Relaxed surfaces of Sc3RhS6 (C2/c)

Miller indices refer to the conventional cell with roughly a = 7.3 Å, b = 21.3 Å, c = 6.3 Å, beta = 125.6°. A slab's termination, or an adsorbate's site, needn't be the most stable one. Unless it was free, the lattice is the bulk crystal's, which may come from another functional.

A (010) slab (2 Rh, 12 S and 6 Sc atoms), relaxed in r2SCAN+D4:
20
Lattice="6.3066 0 0 -2.0531 5.9524 0 0 0 23.6982" pbc="T T F"
S 1.432 0.053 7.501
S 3.848 2.923 7.501
Sc -0.513 1.488 7.799
Sc 2.64 1.488 9.227
Sc -1.54 4.464 9.306
S 0.556 2.992 9.388
S 2.671 5.937 9.388
Rh -0.513 1.488 10.947
S 1.494 0.158 11.078
S 3.786 2.818 11.078
S 4.648 0.158 12.62
S 0.632 2.818 12.62
Rh 2.64 1.488 12.751
S 3.709 2.992 14.31
S -0.482 5.937 14.31
Sc 1.614 4.464 14.392
Sc -0.513 1.488 14.471
Sc 2.64 1.488 15.899
S 4.585 0.053 16.198
S 0.695 2.923 16.198

A (010) slab with H added as an adsorbate (1 H, 2 Rh, 12 S and 6 Sc atoms, net moment 1 μB), relaxed in r2SCAN+D4 with the first 10 atoms held:
21
Lattice="-2.0531 5.9524 0 -6.3066 0 0 0 0 23.6982" pbc="T T F"
S -4.875 0.053 6.251
S -2.458 2.923 6.251
Sc -0.513 1.488 6.549
Sc -3.667 1.488 7.977
S -5.751 2.992 8.138
Sc -1.54 4.464 8.056
S -3.636 5.937 8.138
Rh -0.513 1.488 9.697
S -4.812 0.158 9.828
S -2.521 2.818 9.828
S -1.733 0.082 11.305
S -5.701 2.754 11.434
Rh -3.753 1.348 11.681
Sc -4.766 4.501 13.001
Sc -0.636 1.348 13.106
S -2.687 2.926 13.189
S -6.974 5.713 13.32
Sc -3.698 1.319 14.666
S -5.687 2.845 14.975
S -3.823 5.911 14.975
H -6.473 3.365 15.924

A (010) slab with H added as an adsorbate (1 H, 2 Rh, 12 S and 6 Sc atoms, net moment 1 μB), relaxed in r2SCAN+D4 with the first 10 atoms held:
21
Lattice="-2.0531 5.9524 0 -6.3066 0 0 0 0 23.6982" pbc="T T F"
S -4.875 0.053 6.251
S -2.458 2.923 6.251
Sc -0.513 1.488 6.549
Sc -3.667 1.488 7.977
S -5.751 2.992 8.138
Sc -1.54 4.464 8.056
S -3.636 5.937 8.138
Rh -0.513 1.488 9.697
S -4.812 0.158 9.828
S -2.521 2.818 9.828
S -5.651 2.844 11.312
S -1.6 0.29 11.491
Rh -3.571 1.683 11.695
Sc -4.692 4.433 12.841
Sc -6.742 1.675 13.242
S -4.606 0.158 13.257
S -2.424 3.342 13.296
Sc -3.588 1.794 14.711
S -5.53 3.216 14.932
H -4.066 5.302 15.356
S -1.487 0.592 15.496

A (010) slab with H added as an adsorbate (1 H, 2 Rh, 12 S and 6 Sc atoms, net moment 1 μB), relaxed in r2SCAN+D4 with the first 10 atoms held:
21
Lattice="-2.0531 5.9524 0 -6.3066 0 0 0 0 23.6982" pbc="T T F"
S -4.875 0.053 6.251
S -2.458 2.923 6.251
Sc -0.513 1.488 6.549
Sc -3.667 1.488 7.977
S -5.751 2.992 8.138
Sc -1.54 4.464 8.056
S -3.636 5.937 8.138
Rh -0.513 1.488 9.697
S -4.812 0.158 9.828
S -2.521 2.818 9.828
S -1.71 0.115 11.36
S -5.702 2.752 11.404
Rh -3.69 1.475 11.518
S -2.667 2.956 13.083
Sc -4.732 4.414 13.099
Sc -0.636 1.465 13.207
S -7.081 5.59 13.398
H -7.504 4.938 14.511
Sc -3.763 1.427 14.608
S -1.825 0.011 14.95
S -5.674 2.859 14.948

A (010) slab with H added as an adsorbate (1 H, 2 Rh, 12 S and 6 Sc atoms, net moment 1 μB), relaxed in r2SCAN+D4 with the first 10 atoms held:
21
Lattice="-2.0531 5.9524 0 -6.3066 0 0 0 0 23.6982" pbc="T T F"
S -4.875 0.053 6.251
S -2.458 2.923 6.251
Sc -0.513 1.488 6.549
Sc -3.667 1.488 7.977
S -5.751 2.992 8.138
Sc -1.54 4.464 8.056
S -3.636 5.937 8.138
Rh -0.513 1.488 9.697
S -4.812 0.158 9.828
S -2.521 2.818 9.828
S -1.667 0.143 11.345
S -5.669 2.808 11.391
Rh -3.663 1.48 11.508
S -2.571 2.956 13.09
Sc -4.636 4.454 13.101
S -6.756 5.91 13.086
Sc -6.792 1.415 13.184
Sc -3.618 1.445 14.704
S -1.672 0.003 14.944
S -5.713 2.98 14.957
H -4.837 2.433 16.038

A (010) slab (2 Rh, 12 S and 6 Sc atoms), relaxed in r2SCAN+D4 with the first 10 atoms held:
20
Lattice="-2.0531 5.9524 0 -6.3066 0 0 0 0 23.6982" pbc="T T F"
S -4.875 0.053 6.251
S -2.458 2.923 6.251
Sc -0.513 1.488 6.549
Sc -3.667 1.488 7.977
S -5.751 2.992 8.138
Sc -1.54 4.464 8.056
S -3.636 5.937 8.138
Rh -0.513 1.488 9.697
S -4.812 0.158 9.828
S -2.521 2.818 9.828
S -1.657 0.161 11.37
S -5.67 2.824 11.364
Rh -3.667 1.49 11.498
S -2.6 2.997 13.052
Sc -4.694 4.469 13.145
S -6.791 5.942 13.064
Sc -6.818 1.498 13.214
Sc -3.666 1.496 14.648
S -1.719 0.056 14.945
S -5.614 2.927 14.948
